Relaxed structures from a DFT study of Fe on Si's site at the Lomer edge dislocation in Si (Fd-3m)

They can include metastable forms and reference structures, such as a clean host or a free molecule. Learned potentials proposed many of the starting structures, and made any amorphous part.

The defect in the dipole's cell (FeSi559, charge +1, net moment 3 μB), relaxed in r2SCAN:
560
Lattice="19.118 -19.3038 -1.9265 19.1181 19.3038 1.9234 0 0 15.3992" pbc="T T T"
Si 19.194 -17.246 -0.002
Si 21.211 -15.864 -0.003
Si 17.382 -15.84 -0.003
Si 15.888 -11.677 -0.003
Si 19.623 -11.737 -0.003
Si 23.465 -11.731 -0.003
Si 12.112 -11.563 -0.008
Si 25.446 -10.368 -0.003
Si 14.038 -10.297 -0.006
Si 17.779 -10.314 -0.004
Si 21.548 -10.343 -0.004
Si 8.272 -6.47 -0.002
Si 12.11 -6.476 -0.004
Si 15.826 -6.306 -0.003
Si 19.534 -6.184 -0.003
Si 23.399 -6.163 -0.003
Si 27.355 -6.038 -0.002
Si 31.279 -6.04 -0.001
Si 10.193 -5.236 -0.002
Si 6.49 -5.018 -0.001
Si 13.895 -5.025 -0.003
Si 17.58 -4.81 -0.004
Si 21.402 -4.797 -0.006
Si 25.294 -4.741 -0.002
Si 33.336 -4.738 -0.001
Si 29.32 -4.581 0
Si 9.006 -1.24 -0.001
Si 11.389 -1.241 -0.002
Si 5.411 -0.761 0
Si 14.985 -0.761 -0.004
Si 1.538 -0.704 0
Si 18.868 -0.691 -0.011
Si 35.898 -0.663 -0.003
Si 22.759 -0.603 -0.042
Si 26.72 -0.598 0.023
Si 31.953 -0.544 -0.003
Si 18.846 -18.589 1.923
Si 17.575 -14.483 1.922
Si 21.391 -14.493 1.922
Si 19.527 -13.104 1.922
Si 23.393 -13.133 1.922
Si 15.822 -12.988 1.923
Si 10.179 -9.03 1.912
Si 14.044 -9.011 1.92
Si 17.782 -8.977 1.922
Si 21.549 -8.951 1.921
Si 25.448 -8.933 1.922
Si 29.313 -8.929 1.923
Si 12.113 -7.759 1.916
Si 8.26 -7.745 1.923
Si 15.889 -7.621 1.92
Si 19.628 -7.554 1.92
Si 23.469 -7.566 1.921
Si 27.376 -7.485 1.923
Si 10.196 -3.991 1.923
Si 6.585 -3.718 1.924
Si 13.805 -3.724 1.922
Si 17.396 -3.449 1.918
Si 21.232 -3.405 1.903
Si 25.177 -3.339 1.921
Si 33.464 -3.34 1.923
Si 29.333 -3.129 1.932
Si 8.508 -2.475 1.923
Si 11.885 -2.475 1.922
Si 4.987 -2.094 1.925
Si 15.404 -2.097 1.921
Si 19.207 -2.037 1.916
Si 23.087 -1.986 1.909
Si 35.567 -2.016 1.922
Si 27.097 -1.927 1.947
Si 31.57 -1.894 1.924
Si 7.938 1.898 1.924
Si 12.45 1.896 1.923
Si 3.936 2.025 1.924
Si 16.452 2.024 1.922
Si 20.31 2.063 1.924
Si 24.104 2.09 1.925
Si 34.514 2.101 1.921
Si 27.615 2.47 1.92
Si 30.994 2.48 1.921
Si 10.193 3.112 1.923
Si 6.041 3.345 1.923
Si 14.345 3.344 1.923
Si 18.29 3.443 1.922
Si 22.118 3.466 1.913
Si 25.694 3.716 1.926
Si 32.916 3.725 1.92
Si 29.3 3.99 1.92
Si 8.255 7.484 1.923
Si 12.129 7.483 1.924
Si 16.035 7.573 1.925
Si 19.866 7.583 1.934
Si 23.61 7.635 1.929
Si 27.346 7.709 1.897
Si 10.192 8.926 1.924
Si 14.055 8.935 1.924
Si 17.944 8.971 1.929
Si 21.717 8.993 1.923
Si 25.453 9.016 1.922
Si 29.284 8.984 1.906
Si 23.68 13 1.923
Si 16.11 13.141 1.925
Si 19.974 13.115 1.924
Si 18.109 14.503 1.925
Si 21.925 14.494 1.924
Si 19.196 -17.246 3.848
Si 21.212 -15.864 3.847
Si 17.385 -15.839 3.847
Si 15.893 -11.674 3.849
Si 19.625 -11.736 3.847
Si 23.466 -11.73 3.847
Si 12.122 -11.557 3.848
Si 25.447 -10.368 3.847
Si 14.045 -10.291 3.848
Si 17.783 -10.31 3.849
Si 21.549 -10.341 3.847
Si 8.275 -6.471 3.849
Si 12.105 -6.487 3.847
Si 15.826 -6.307 3.846
Si 19.537 -6.177 3.839
Si 23.397 -6.162 3.845
Si 27.354 -6.037 3.847
Si 10.195 -5.236 3.848
Si 6.491 -5.02 3.848
Si 13.891 -5.031 3.846
Si 17.579 -4.807 3.844
Si 21.408 -4.784 3.837
Si 25.291 -4.739 3.847
Si 33.335 -4.736 3.848
Si 9.004 -1.241 3.848
Si 11.386 -1.243 3.848
Si 5.412 -0.761 3.849
Si 14.976 -0.764 3.846
Si 1.54 -0.705 3.85
Si 18.85 -0.704 3.846
Si 22.724 -0.659 3.846
Si 35.902 -0.663 3.847
Si 26.675 -0.552 3.849
Si 31.961 -0.542 3.848
Si 7.546 0.548 3.849
Si 12.843 0.547 3.848
Si 3.603 0.672 3.849
Si 16.784 0.671 3.847
Si 20.659 0.717 3.847
Si 34.093 0.769 3.847
Si 28.122 1.245 3.847
Si 30.503 1.247 3.847
Si 10.193 4.573 3.848
Si 6.167 4.743 3.848
Si 14.218 4.741 3.848
Si 18.11 4.811 3.848
Si 21.927 4.819 3.844
Si 25.601 5.025 3.848
Si 33.013 5.027 3.846
Si 29.306 5.237 3.845
Si 8.23 6.036 3.849
Si 12.155 6.035 3.848
Si 16.108 6.169 3.848
Si 19.973 6.2 3.847
Si 23.677 6.315 3.848
Si 27.384 6.47 3.845
Si 31.226 6.473 3.845
Si 21.721 10.327 3.849
Si 25.456 10.298 3.848
Si 14.058 10.369 3.85
Si 19.875 11.748 3.849
Si 23.611 11.686 3.847
Si 12.132 11.817 3.85
Si 22.119 15.85 3.849
Si 18.291 15.874 3.849
Si 20.307 17.256 3.848
Si 31.281 -6.043 3.85
Si 29.322 -4.585 3.853
Si 24.538 0.759 3.857
Si 17.95 10.357 3.853
Si 16.033 11.74 3.851
Si 18.846 -18.59 5.773
Si 17.575 -14.484 5.773
Si 21.391 -14.493 5.772
Si 19.527 -13.104 5.772
Si 23.393 -13.133 5.772
Si 15.822 -12.988 5.773
Si 10.18 -9.029 5.785
Si 14.047 -9.009 5.776
Si 17.787 -8.969 5.773
Si 21.549 -8.949 5.772
Si 25.447 -8.932 5.772
Si 29.312 -8.929 5.772
Si 12.115 -7.757 5.779
Si 8.261 -7.744 5.774
Si 15.891 -7.617 5.774
Si 23.469 -7.564 5.772
Si 19.635 -7.54 5.772
Si 27.375 -7.484 5.772
Si 10.195 -3.991 5.773
Si 6.585 -3.718 5.773
Si 13.803 -3.726 5.771
Si 17.389 -3.454 5.772
Si 21.218 -3.427 5.771
Si 25.169 -3.342 5.772
Si 33.463 -3.339 5.772
Si 29.322 -3.117 5.772
Si 8.507 -2.475 5.773
Si 11.884 -2.476 5.773
Si 4.987 -2.094 5.774
Si 15.399 -2.099 5.771
Si 19.199 -2.047 5.772
Si 23.065 -2.02 5.773
Si 35.567 -2.016 5.772
Si 27.068 -1.901 5.771
Si 31.568 -1.893 5.772
Si 7.938 1.898 5.773
Si 12.449 1.896 5.773
Si 3.937 2.025 5.774
Si 16.45 2.023 5.772
Si 20.307 2.06 5.772
Si 24.103 2.105 5.771
Si 34.518 2.102 5.771
Si 27.621 2.477 5.771
Si 30.999 2.481 5.772
Si 10.193 3.112 5.773
Si 6.042 3.345 5.773
Si 14.343 3.344 5.773
Si 18.29 3.44 5.773
Si 22.116 3.465 5.773
Si 25.7 3.722 5.772
Si 32.92 3.726 5.771
Si 29.308 3.993 5.771
Si 8.256 7.484 5.774
Si 12.13 7.482 5.774
Si 16.037 7.571 5.773
Si 19.877 7.566 5.773
Si 23.608 7.628 5.772
Si 27.374 7.746 5.772
Si 10.193 8.925 5.774
Si 14.057 8.933 5.773
Si 17.952 8.96 5.774
Si 21.719 8.99 5.773
Si 25.452 9.013 5.773
Si 29.305 9.01 5.772
Si 23.682 12.999 5.772
Si 16.109 13.143 5.774
Si 19.975 13.115 5.774
Si 18.11 14.503 5.774
Si 21.927 14.493 5.773
Si 19.194 -17.247 7.698
Si 21.211 -15.864 7.697
Si 17.383 -15.84 7.697
Si 15.889 -11.675 7.698
Si 19.623 -11.736 7.697
Si 23.465 -11.73 7.697
Si 12.113 -11.563 7.704
Si 25.446 -10.368 7.697
Si 14.038 -10.295 7.701
Si 17.78 -10.311 7.696
Si 21.547 -10.342 7.697
Si 8.273 -6.47 7.7
Si 12.112 -6.475 7.7
Si 15.828 -6.303 7.7
Si 19.539 -6.175 7.704
Si 23.398 -6.161 7.698
Si 27.354 -6.037 7.697
Si 31.281 -6.043 7.693
Si 10.194 -5.236 7.699
Si 6.49 -5.018 7.699
Si 13.896 -5.023 7.699
Si 17.582 -4.805 7.701
Si 21.41 -4.782 7.707
Si 25.292 -4.739 7.697
Si 33.336 -4.738 7.696
Si 29.323 -4.585 7.691
Si 9.005 -1.241 7.697
Si 11.387 -1.243 7.698
Si 5.412 -0.761 7.699
Si 14.977 -0.764 7.697
Si 1.54 -0.705 7.7
Si 18.851 -0.703 7.698
Si 22.725 -0.657 7.698
Si 35.902 -0.663 7.697
Si 26.677 -0.552 7.694
Si 31.961 -0.543 7.696
Si 7.546 0.548 7.698
Si 12.843 0.547 7.698
Si 3.603 0.671 7.699
Si 16.785 0.671 7.697
Si 20.659 0.718 7.698
Si 24.54 0.76 7.686
Si 34.093 0.769 7.696
Si 28.123 1.245 7.695
Si 30.504 1.247 7.697
Si 10.193 4.572 7.699
Si 6.167 4.743 7.698
Si 14.218 4.741 7.699
Si 18.111 4.811 7.698
Si 21.928 4.82 7.7
Si 25.602 5.026 7.694
Si 33.013 5.026 7.697
Si 29.306 5.237 7.698
Si 8.23 6.036 7.699
Si 12.155 6.035 7.699
Si 16.109 6.169 7.699
Si 19.974 6.2 7.699
Si 23.677 6.315 7.698
Si 27.385 6.471 7.699
Si 31.226 6.473 7.697
Si 21.721 10.327 7.697
Si 25.456 10.299 7.697
Si 14.059 10.366 7.698
Si 17.951 10.356 7.694
Si 16.033 11.74 7.696
Si 19.875 11.748 7.698
Si 23.611 11.686 7.698
Si 12.135 11.813 7.698
Si 22.119 15.849 7.698
Si 18.291 15.873 7.699
Si 20.307 17.256 7.698
Si 18.842 -18.59 9.623
Si 17.569 -14.484 9.623
Si 21.388 -14.494 9.622
Si 19.523 -13.105 9.622
Si 23.391 -13.133 9.622
Si 15.815 -12.989 9.622
Si 10.182 -9.021 9.627
Si 14.045 -9.008 9.623
Si 17.782 -8.976 9.622
Si 21.549 -8.951 9.622
Si 25.448 -8.933 9.621
Si 29.312 -8.928 9.621
Si 12.116 -7.753 9.624
Si 8.257 -7.745 9.625
Si 15.89 -7.619 9.623
Si 19.629 -7.553 9.623
Si 23.469 -7.566 9.622
Si 27.376 -7.485 9.621
Si 10.196 -3.989 9.623
Si 6.586 -3.717 9.624
Si 13.808 -3.719 9.624
Si 17.398 -3.447 9.627
Si 21.236 -3.401 9.641
Si 25.178 -3.338 9.623
Si 33.465 -3.341 9.622
Si 29.336 -3.13 9.612
Si 8.508 -2.473 9.623
Si 11.886 -2.474 9.623
Si 4.987 -2.093 9.624
Si 15.406 -2.094 9.624
Si 19.209 -2.035 9.63
Si 23.09 -1.981 9.638
Si 35.567 -2.016 9.622
Si 27.099 -1.928 9.595
Si 31.571 -1.895 9.619
Si 7.938 1.898 9.623
Si 12.451 1.896 9.623
Si 3.936 2.024 9.624
Si 16.453 2.024 9.623
Si 20.312 2.064 9.621
Si 24.108 2.094 9.615
Si 34.515 2.101 9.622
Si 27.617 2.471 9.622
Si 30.996 2.48 9.623
Si 10.193 3.112 9.624
Si 6.042 3.345 9.623
Si 14.345 3.344 9.624
Si 18.291 3.443 9.624
Si 22.12 3.467 9.633
Si 25.697 3.719 9.616
Si 32.918 3.725 9.622
Si 29.302 3.989 9.622
Si 8.255 7.484 9.623
Si 12.129 7.483 9.623
Si 16.035 7.572 9.623
Si 19.867 7.583 9.612
Si 23.61 7.635 9.616
Si 27.347 7.711 9.646
Si 10.192 8.925 9.623
Si 14.056 8.934 9.624
Si 17.944 8.97 9.618
Si 21.718 8.993 9.622
Si 25.453 9.016 9.623
Si 29.286 8.986 9.636
Si 23.68 13 9.623
Si 16.11 13.141 9.623
Si 19.975 13.115 9.623
Si 18.11 14.503 9.623
Si 21.926 14.494 9.623
Si 19.184 -17.245 11.548
Si 21.205 -15.864 11.547
Si 17.367 -15.841 11.547
Si 15.889 -11.676 11.547
Si 19.623 -11.737 11.547
Si 23.465 -11.731 11.546
Si 12.115 -11.559 11.548
Si 25.446 -10.368 11.546
Si 14.04 -10.294 11.547
Si 17.78 -10.314 11.547
Si 21.548 -10.343 11.546
Si 8.272 -6.468 11.548
Si 12.11 -6.475 11.548
Si 15.826 -6.305 11.547
Si 19.534 -6.184 11.546
Si 23.399 -6.163 11.546
Si 27.355 -6.038 11.546
Si 31.279 -6.041 11.546
Si 10.193 -5.235 11.548
Si 6.489 -5.018 11.549
Si 13.895 -5.024 11.547
Si 17.58 -4.809 11.547
Si 21.402 -4.797 11.548
Si 25.295 -4.74 11.546
Si 33.336 -4.738 11.547
Si 29.32 -4.581 11.544
Si 9.006 -1.239 11.548
Si 11.389 -1.24 11.549
Si 5.411 -0.761 11.55
Si 14.987 -0.759 11.549
Si 35.898 -0.664 11.547
Si 26.727 -0.6 11.519
Si 31.954 -0.545 11.547
Si 7.546 0.548 11.549
Si 12.849 0.547 11.548
Si 3.601 0.672 11.549
Si 16.798 0.675 11.549
Si 24.683 0.756 11.509
Si 34.086 0.767 11.545
Si 28.122 1.234 11.545
Si 30.498 1.248 11.548
Si 10.192 4.573 11.548
Si 6.165 4.743 11.548
Si 14.218 4.742 11.549
Si 18.108 4.817 11.547
Si 21.893 4.863 11.53
Si 33.003 5.027 11.547
Si 8.229 6.036 11.548
Si 12.154 6.035 11.549
Si 16.105 6.172 11.549
Si 19.95 6.229 11.537
Si 23.669 6.321 11.541
Si 21.719 10.328 11.547
Si 25.451 10.298 11.549
Si 14.057 10.369 11.548
Si 17.95 10.356 11.547
Si 16.033 11.74 11.548
Si 19.874 11.749 11.548
Si 23.608 11.688 11.547
Si 12.132 11.818 11.547
Si 22.119 15.849 11.548
Si 18.292 15.873 11.549
Si 20.307 17.256 11.548
Si 1.538 -0.705 11.55
Si 18.871 -0.689 11.557
Si 22.766 -0.594 11.592
Si 20.681 0.742 11.558
Si 25.535 4.942 11.587
Si 29.283 5.225 11.554
Si 27.333 6.413 11.575
Si 31.208 6.463 11.552
Si 18.842 -18.59 13.473
Si 17.568 -14.484 13.471
Si 21.388 -14.494 13.471
Si 19.523 -13.105 13.471
Si 23.391 -13.134 13.471
Si 15.814 -12.99 13.471
Si 10.182 -9.021 13.47
Si 14.045 -9.008 13.471
Si 17.783 -8.976 13.471
Si 21.55 -8.951 13.471
Si 25.449 -8.933 13.471
Si 29.312 -8.928 13.472
Si 12.116 -7.753 13.471
Si 8.257 -7.745 13.472
Si 15.891 -7.62 13.471
Si 19.629 -7.553 13.471
Si 23.47 -7.566 13.471
Si 27.377 -7.484 13.472
Si 10.195 -3.99 13.473
Si 6.585 -3.716 13.474
Si 13.806 -3.721 13.472
Si 17.394 -3.452 13.471
Si 21.224 -3.424 13.47
Si 25.176 -3.345 13.471
Si 33.463 -3.342 13.472
Si 29.327 -3.126 13.472
Si 8.508 -2.473 13.473
Si 11.885 -2.475 13.473
Si 4.986 -2.094 13.474
Si 15.405 -2.096 13.472
Si 19.206 -2.046 13.472
Si 23.073 -2.015 13.473
Si 35.566 -2.017 13.472
Si 27.085 -1.919 13.472
Si 31.567 -1.896 13.472
Fe 23.811 1.786 13.465
Si 7.939 1.898 13.473
Si 12.463 1.898 13.473
Si 3.932 2.025 13.474
Si 16.488 2.032 13.473
Si 20.417 2.11 13.474
Si 34.491 2.104 13.471
Si 27.514 2.431 13.47
Si 30.95 2.494 13.472
Si 10.197 3.113 13.473
Si 6.04 3.345 13.473
Si 14.363 3.347 13.473
Si 18.335 3.457 13.473
Si 25.445 3.498 13.466
Si 22.222 3.592 13.475
Si 32.886 3.727 13.47
Si 29.213 3.969 13.471
Si 8.255 7.484 13.473
Si 12.129 7.483 13.473
Si 16.033 7.574 13.473
Si 19.867 7.58 13.472
Si 23.603 7.627 13.472
Si 27.355 7.726 13.472
Si 10.192 8.926 13.473
Si 14.054 8.936 13.473
Si 17.945 8.969 13.473
Si 21.717 8.994 13.473
Si 25.446 9.012 13.472
Si 29.292 8.996 13.471
Si 23.679 13 13.472
Si 16.109 13.141 13.474
Si 19.974 13.115 13.473
Si 18.109 14.503 13.474
Si 21.925 14.494 13.473
Si 7.546 0.548 15.398
Si 12.848 0.547 15.397
Si 3.601 0.672 15.399
Si 16.796 0.674 15.396
Si 20.678 0.739 15.389
Si 24.669 0.751 15.429
Si 34.086 0.767 15.397
Si 28.119 1.234 15.395
Si 30.496 1.247 15.395
Si 10.192 4.573 15.398
Si 6.166 4.743 15.398
Si 14.217 4.742 15.398
Si 18.108 4.818 15.399
Si 21.891 4.864 15.417
Si 25.529 4.938 15.353
Si 33.002 5.026 15.395
Si 29.281 5.225 15.388
Si 8.229 6.036 15.398
Si 12.154 6.035 15.397
Si 16.104 6.172 15.397
Si 19.948 6.23 15.409
Si 23.667 6.321 15.405
Si 27.328 6.41 15.367
Si 31.207 6.463 15.389
Si 21.719 10.328 15.398
Si 25.451 10.298 15.396
Si 14.057 10.37 15.399
Si 17.95 10.356 15.4
Si 16.033 11.74 15.399
Si 19.874 11.749 15.399
Si 23.608 11.688 15.397
Si 12.132 11.818 15.398
Si 22.118 15.849 15.398
Si 18.29 15.873 15.399
Si 20.306 17.256 15.398
